Relaxed point defects in Ga3AlSb4 (P-43m)

Each is one defect in a periodic cell, named by the atoms that it adds and removes. Nearby atoms may have rearranged, and its site needn't be the most stable one. Unless it was free, the lattice is the bulk crystal's, which may come from another functional.

Zn in place of one Ga atom (Al12Ga35Sb48Zn, charge -1), relaxed in r2SCAN+rVV10:
96
Lattice="6.119 12.238 6.119 6.119 6.119 -12.238 -6.119 12.238 -6.119" pbc="T T T"
Sb 1.51 19.909 -16.812
Ga 3.057 12.241 -15.294
Ga 0.001 15.303 -15.297
Ga 3.049 24.464 -15.264
Sb 1.533 16.84 -13.78
Sb 4.571 19.894 -13.773
Ga 3.045 21.446 -12.253
Ga 3.079 9.21 -12.22
Al 0.005 12.233 -12.239
Al 6.095 12.22 -12.224
Ga 3.052 15.3 -12.245
Al -0.029 18.358 -12.245
Al 6.119 24.473 -12.235
Sb 4.615 10.683 -10.674
Sb 1.534 13.776 -10.708
Sb -1.54 16.821 -10.695
Sb 4.58 16.823 -10.703
Sb 1.531 19.896 -10.723
Sb 7.648 19.891 -10.706
Sb 4.582 22.942 -10.703
Ga 0.015 9.174 -9.178
Zn 6.123 9.16 -9.176
Ga -3.051 12.237 -9.177
Ga 3.075 12.223 -9.207
Ga -0.001 15.288 -9.183
Ga 6.118 15.287 -9.177
Ga 3.056 18.363 -9.183
Ga 9.185 18.363 -9.169
Ga 6.12 21.42 -9.178
Ga 3.062 24.48 -9.179
Ga 3.071 6.13 -9.145
Sb 4.608 7.67 -7.67
Sb 1.553 10.703 -7.658
Sb 7.628 10.686 -7.683
Sb -1.524 13.773 -7.652
Sb 4.587 13.761 -7.653
Sb 1.535 16.822 -7.662
Sb 7.653 16.823 -7.657
Sb 4.59 19.891 -7.652
Sb 1.535 22.942 -7.662
Sb 7.656 22.94 -7.658
Sb 4.586 26.016 -7.651
Sb 10.707 19.895 -7.636
Ga 3.057 3.058 -6.115
Al 0.001 6.11 -6.11
Ga 3.074 9.141 -6.132
Ga -3.053 9.177 -6.122
Al -6.088 12.238 -6.111
Al 0.009 12.223 -6.125
Al 6.149 12.221 -6.127
Ga -3.073 15.259 -6.108
Ga 3.064 15.29 -6.124
Ga 9.188 15.303 -6.11
Al -0.005 18.341 -6.117
Al 6.128 18.354 -6.11
Ga 3.062 21.413 -6.12
Sb 1.531 7.656 -4.584
Sb -1.53 10.703 -4.585
Sb 4.579 10.705 -4.598
Sb 1.528 13.778 -4.59
Sb 7.65 13.782 -4.587
Sb -1.555 16.824 -4.587
Sb 4.582 16.824 -4.584
Sb 10.703 16.842 -4.581
Sb 1.53 19.89 -4.593
Sb 7.667 19.895 -4.589
Sb 4.587 22.94 -4.586
Ga 3.052 6.113 -3.054
Ga -0.003 9.17 -3.061
Ga 6.117 9.174 -3.07
Ga -3.07 12.247 -3.091
Ga 3.061 12.234 -3.065
Ga -0.013 15.293 -3.061
Ga 6.121 15.294 -3.053
Ga 3.06 18.357 -3.057
Ga 0.004 21.412 -3.059
Ga 0.001 3.054 -3.047
Sb 1.534 4.584 -1.524
Sb -1.534 7.657 -1.532
Sb 4.587 7.655 -1.536
Sb 1.533 10.705 -1.54
Sb 4.584 13.771 -1.533
Sb 1.53 16.823 -1.539
Sb 7.647 16.823 -1.535
Sb -1.531 19.898 -1.534
Sb 4.593 19.891 -1.536
Sb 1.538 22.94 -1.547
Ga 3.055 9.171 0.004
Al -0.006 12.236 -0.004
Al 6.123 12.229 0.002
Ga 3.058 15.294 0.003
Sb 1.532 7.645 1.534
Sb 4.58 10.706 1.535
Sb 7.65 13.773 1.534
Sb 4.578 16.822 1.541
Sb 1.533 19.899 1.529

One Al vacancy (Al7Ga24Sb32), relaxed in r2SCAN+rVV10:
63
Lattice="12.238 0 0 0 12.238 0 0 0 12.238" pbc="T T T"
Al 6.119 0 0
Ga 2.99 2.99 0.042
Al 0 6.119 0
Al 6.119 6.119 0
Ga 9.248 9.248 0.042
Sb 1.348 1.348 1.348
Sb 10.89 10.89 1.348
Sb 7.676 1.528 1.528
Sb 4.567 4.567 1.531
Sb 10.71 4.562 1.528
Sb 1.528 7.676 1.528
Sb 7.671 7.671 1.531
Sb 4.562 10.71 1.528
Ga 2.99 0.042 2.99
Ga 0.042 2.99 2.99
Ga 12.196 9.248 2.99
Ga 9.248 12.196 2.99
Ga 6.12 3.05 3.05
Ga 3.05 6.12 3.05
Ga 9.188 6.118 3.05
Ga 6.118 9.188 3.05
Sb 4.567 1.531 4.567
Sb 10.71 1.528 4.562
Sb 1.531 4.567 4.567
Sb 7.657 4.581 4.581
Sb 4.581 7.657 4.581
Sb 10.707 7.671 4.567
Sb 1.528 10.71 4.562
Sb 7.671 10.707 4.567
Al 0 0 6.119
Al 6.119 0 6.119
Ga 3.05 3.05 6.12
Ga 9.188 3.05 6.118
Al 0 6.119 6.119
Al 6.119 6.119 6.119
Ga 3.05 9.188 6.118
Ga 9.188 9.188 6.12
Sb 1.528 1.528 7.676
Sb 7.671 1.531 7.671
Sb 4.581 4.581 7.657
Sb 10.707 4.567 7.671
Sb 1.531 7.671 7.671
Sb 7.657 7.657 7.657
Sb 4.567 10.707 7.671
Sb 10.71 10.71 7.676
Ga 9.248 0.042 9.248
Ga 12.196 2.99 9.248
Ga 6.118 3.05 9.188
Ga 3.05 6.118 9.188
Ga 9.188 6.12 9.188
Ga 0.042 9.248 9.248
Ga 6.12 9.188 9.188
Ga 2.99 12.196 9.248
Sb 4.562 1.528 10.71
Sb 1.528 4.562 10.71
Sb 7.671 4.567 10.707
Sb 4.567 7.671 10.707
Sb 10.71 7.676 10.71
Sb 7.676 10.71 10.71
Sb 10.89 1.348 10.89
Sb 1.348 10.89 10.89
Ga 9.248 2.99 12.196
Ga 2.99 9.248 12.196
